Relaxed surfaces of FeV2O4 (I41/amd)

Miller indices refer to the conventional cell with roughly a = 6.0 Å, c = 8.3 Å. A slab's termination, or an adsorbate's site, needn't be the most stable one. Unless it was free, the lattice is the bulk crystal's, which may come from another functional.

A (101) slab (12 Fe, 48 O and 24 V atoms), relaxed in r2SCAN:
84
Lattice="5.9918 0 0 0 10.1509 0 0 0 29.0698" pbc="T T F"
V 4.494 3.945 7.271
Fe 1.498 2.261 8.31
O 3.137 3.172 8.429
O 5.851 3.172 8.429
Fe 4.494 7.333 8.418
O 4.494 5.462 8.465
O 1.498 0.475 8.698
O 0.1 8.203 8.655
O 2.896 8.203 8.655
O 4.494 0.564 8.771
O 1.498 5.592 8.76
V 1.498 7.324 9.622
V 0.005 9.849 9.632
V 2.991 9.849 9.632
V 4.494 2.272 9.72
V 0.016 4.769 9.709
V 2.98 4.769 9.709
O 4.494 3.971 10.827
O 1.498 8.997 10.81
O 3.121 1.351 10.92
O 5.866 1.351 10.92
O 1.498 4.019 10.921
O 0.124 6.388 10.916
O 2.872 6.388 10.916
O 4.494 9.128 10.899
Fe 4.494 7.29 11.442
Fe 1.498 2.195 11.5
V 4.494 0.527 12.149
V 1.498 5.607 12.174
Fe 4.494 3.898 12.74
Fe 1.498 8.969 12.708
O 4.494 2.104 13.424
O 1.498 2.152 13.433
O 0.106 4.743 13.384
O 2.89 4.743 13.384
O 1.498 7.181 13.426
O 4.494 7.225 13.405
O 3.091 9.833 13.357
O 5.896 9.833 13.357
V 0 1.309 14.535
V 2.996 1.309 14.535
V 0 6.384 14.535
V 2.996 6.384 14.535
V 4.494 8.925 14.513
V 1.498 3.843 14.557
O 1.498 0.513 15.646
O 4.494 0.466 15.636
O 4.494 5.588 15.644
O 0.096 2.936 15.713
O 2.9 2.936 15.713
O 1.498 5.543 15.665
O 3.102 8.025 15.686
O 5.886 8.025 15.686
Fe 1.498 8.87 16.33
Fe 4.494 3.8 16.361
V 1.498 2.091 16.921
V 4.494 7.162 16.896
Fe 4.494 0.423 17.57
Fe 1.498 5.478 17.628
O 0.125 1.267 18.149
O 2.87 1.267 18.149
O 4.494 8.75 18.149
O 1.498 3.641 18.17
O 3.12 6.381 18.154
O 5.868 6.381 18.154
O 1.498 8.798 18.242
O 4.494 3.771 18.26
V 1.498 0.346 19.349
V 3.001 2.919 19.438
V 5.987 2.919 19.438
V 4.494 5.444 19.447
V 3.012 7.999 19.36
V 5.976 7.999 19.36
O 1.498 2.054 20.299
O 4.494 7.176 20.31
O 4.494 2.142 20.372
O 3.096 4.566 20.415
O 5.892 4.566 20.415
O 1.498 7.307 20.605
O 0.141 9.596 20.641
O 2.855 9.596 20.641
Fe 1.498 5.435 20.652
Fe 4.494 0.356 20.76
V 1.498 8.824 21.799
